Relaxed crystal structures

CuCoS4 (P21/c), relaxed in r2SCAN:
{"group": "P2_1/c", "cell": {"a": 5.749, "b": 5.585, "c": 5.6, "beta": 91.03}, "sites": [["Cu", "2a", 0, 0, 0], ["Co", "2d", 0.5, 0, 0.5], ["S", "4e", 0.1129, 0.0987, 0.3998], ["S", "4e", 0.4082, 0.6154, 0.3842]]}

CuZnS4 (P21/c), relaxed in r2SCAN:
{"group": "P2_1/c", "cell": {"a": 5.848, "b": 5.871, "c": 5.885, "beta": 89.98}, "sites": [["Cu", "2a", 0, 0, 0], ["Zn", "2d", 0.5, 0, 0.5], ["S", "4e", 0.0919, 0.1055, 0.397], ["S", "4e", 0.3897, 0.5949, 0.403]]}

TaNbS4 (P-3m1), relaxed in r2SCAN:
{"group": "P-3m1", "cell": {"a": 3.386, "c": 12.31}, "sites": [["Ta", "1a", 0, 0, 0], ["Nb", "1b", 0, 0, 0.5], ["S", "2d", "1/3", "2/3", 0.1229], ["S", "2d", "1/3", "2/3", 0.6239]]}

TiTaS4 (P2/m), relaxed in r2SCAN:
{"group": "P2/m", "cell": {"a": 5.897, "b": 3.397, "c": 6.089, "beta": 90.08}, "sites": [["Ti", "1a", 0, 0, 0], ["Ta", "1e", 0.5, 0.5, 0], ["S", "2m", 0.3311, 0, 0.2428], ["S", "2n", 0.8351, 0.5, 0.2377]]}

LiCuS4 (P21/c), relaxed in r2SCAN:
{"group": "P2_1/c", "cell": {"a": 5.773, "b": 5.871, "c": 5.968, "beta": 88.52}, "sites": [["Cu", "2a", 0, 0, 0], ["Li", "2d", 0.5, 0, 0.5], ["S", "4e", 0.0903, 0.1058, 0.3973], ["S", "4e", 0.3893, 0.5913, 0.4063]]}

LiCuS4 (P2/m), relaxed in r2SCAN:
{"group": "P2/m", "cell": {"a": 4.887, "b": 3.471, "c": 5.992, "beta": 89.61}, "sites": [["Cu", "1a", 0, 0, 0], ["Li", "1h", 0.5, 0.5, 0.5], ["S", "2m", 0.1465, 0, 0.3826], ["S", "2n", 0.6691, 0.5, 0.0959]]}

NaCuS4 (P2/m), relaxed in r2SCAN:
{"group": "P2/m", "cell": {"a": 4.914, "b": 3.531, "c": 6.526, "beta": 86.06}, "sites": [["Cu", "1a", 0, 0, 0], ["Na", "1h", 0.5, 0.5, 0.5], ["S", "2m", 0.1195, 0, 0.3692], ["S", "2n", 0.6742, 0.5, 0.0766]]}

CuMgS4 (P21/c), relaxed in r2SCAN:
{"group": "P2_1/c", "cell": {"a": 6.063, "b": 5.979, "c": 6.119, "beta": 104.81}, "sites": [["Cu", "2a", 0, 0, 0], ["Mg", "2d", 0.5, 0, 0.5], ["S", "4e", 0.0709, 0.3891, 0.9091], ["S", "4e", 0.5991, 0.4042, 0.421]]}

CuNiS4 (P21/c), relaxed in r2SCAN:
{"group": "P2_1/c", "cell": {"a": 5.743, "b": 5.717, "c": 5.719, "beta": 90.35}, "sites": [["Cu", "2a", 0, 0, 0], ["Ni", "2d", 0.5, 0, 0.5], ["S", "4e", 0.106, 0.101, 0.3991], ["S", "4e", 0.4013, 0.6067, 0.3935]]}
